CsRbCdFeH6 (P3m1)

This crystal was modelled from Rb2MgFeH6 (P-3m1; itself a constructed crystal) by replacing 50% of the Rb by Cs in an ordered pattern, then replacing Mg by Cd.

Method
Structure relaxed by HSE06 in our DFT code. Also run on that structure: rSCAN (Quantum ESPRESSO). Relaxed separately: r2SCAN (our DFT code) and the machine-learned potential PET-OMat-S.

Computing times, on virtual CPUs of a shared AMD EPYC server
Method | k-points | One run
HSE06 (our DFT code) | 5×5×5 | 52 s on 2 CPUs
r2SCAN (our DFT code) | 5×5×5 | 29 s on 1 CPU
rSCAN (Quantum ESPRESSO) | 5×5×5 | not given
LMBJ (VASP) | 5×5×5 | not given
N12-SX (VASP) | 4×4×4 | not given
HSE06+BSE (VASP) | 5×5×5 | not given
PET-OMat-S | n/a | under 1 s on 1 CPU
PBEsol+DMFT (w2dynamics) | 8×6×6 | not given
One run is the wall time to compute the 10-atom cell from scratch, at fixed geometry with those k-points, plus any analysis of its bands, orbitals and charges, which differs between methods. Semilocal runs correct the energies, forces and stresses of N12-SX (VASP) for a coarse k-mesh, and a single run's time leaves them out. The time of a method with +BSE in its name includes its semilocal bands and screening, but not the run whose gap it borrows. DMFT's k-points and times are for primitive cells, which can have fewer atoms, and one run covers its bands and all the iterations of its loop.

The properties listed below are for a state with no moment on Fe.

Structure
The crystal is trigonal (P3m1). Its primitive cell in POSCAR format:
CsRbCdFeH6
1.0
6.198 0 0
-3.099 5.3677 0
0 0 4.9839
H Cd Fe Cs Rb
6 1 1 1 1
Direct
0.258 0.129 0.6806
0.7435 0.8717 0.3311
0.871 0.129 0.6806
0.1283 0.8717 0.3311
0.871 0.742 0.6806
0.1283 0.2565 0.3311
0 0 0.005
0 0 0.5064
0.6667 0.3333 0.2595
0.3333 0.6667 0.6939

Properties
Band gap (eV): HSE06 gives 3.43, r2SCAN gives 1.82, rSCAN gives 1.55
Formation energy (eV/atom): HSE06 gives −0.122, r2SCAN gives −0.171, PET-OMat-S gives −0.149
Volume per atom (Å³): HSE06 gives 16.58, r2SCAN gives 16.32, PET-OMat-S gives 17.16
Bulk modulus (GPa): HSE06 gives 23, r2SCAN gives 24, PET-OMat-S gives 21
Harmonic-mean electron mass (m_e): HSE06 gives 1.065, r2SCAN gives 1.473, rSCAN gives 1.502
Shear modulus (GPa): HSE06 gives 14, r2SCAN gives 14, PET-OMat-S gives 13

In HSE06 the gap is indirect. Dynamical mean-field theory (PBEsol+DMFT in w2dynamics; U = 6.6 eV and J = 0.82 eV on Fe d) describes the paramagnet at 600 K. Such results depend on U and J, and a gap is typically 0.6 eV off. The paramagnet is an insulator, whose states are 94% Fe d just below the gap and 36% just above. It has a gap of about 1.3 eV and no large unscreened d moment. Excitons were added by the Bethe-Salpeter equation (HSE06+BSE, in VASP), on r2SCAN bands moved rigidly to the gap of HSE06. In tests, such excitons' binding energies lay 10 to 90% above those of published calculations. The ions are held still. In a polar crystal their screening weakens the real binding, at times severalfold if it is well under 1 eV. HSE06's gap is often 1 to 3 eV too narrow in a wide-gap crystal, and about 1 eV in a thin film, which puts the excitons too low by as much, and an index up to 15% too high. In HSE06+BSE, the lowest direct exciton's binding energy is 1.98 eV and the lowest bright exciton's energy is 2.90 eV. The binding energy counts from the smallest direct gap, and that exciton is dark or weak.

Stability
At 0 K, PBEsol in our DFT code finds no imaginary vibration at the zone centre.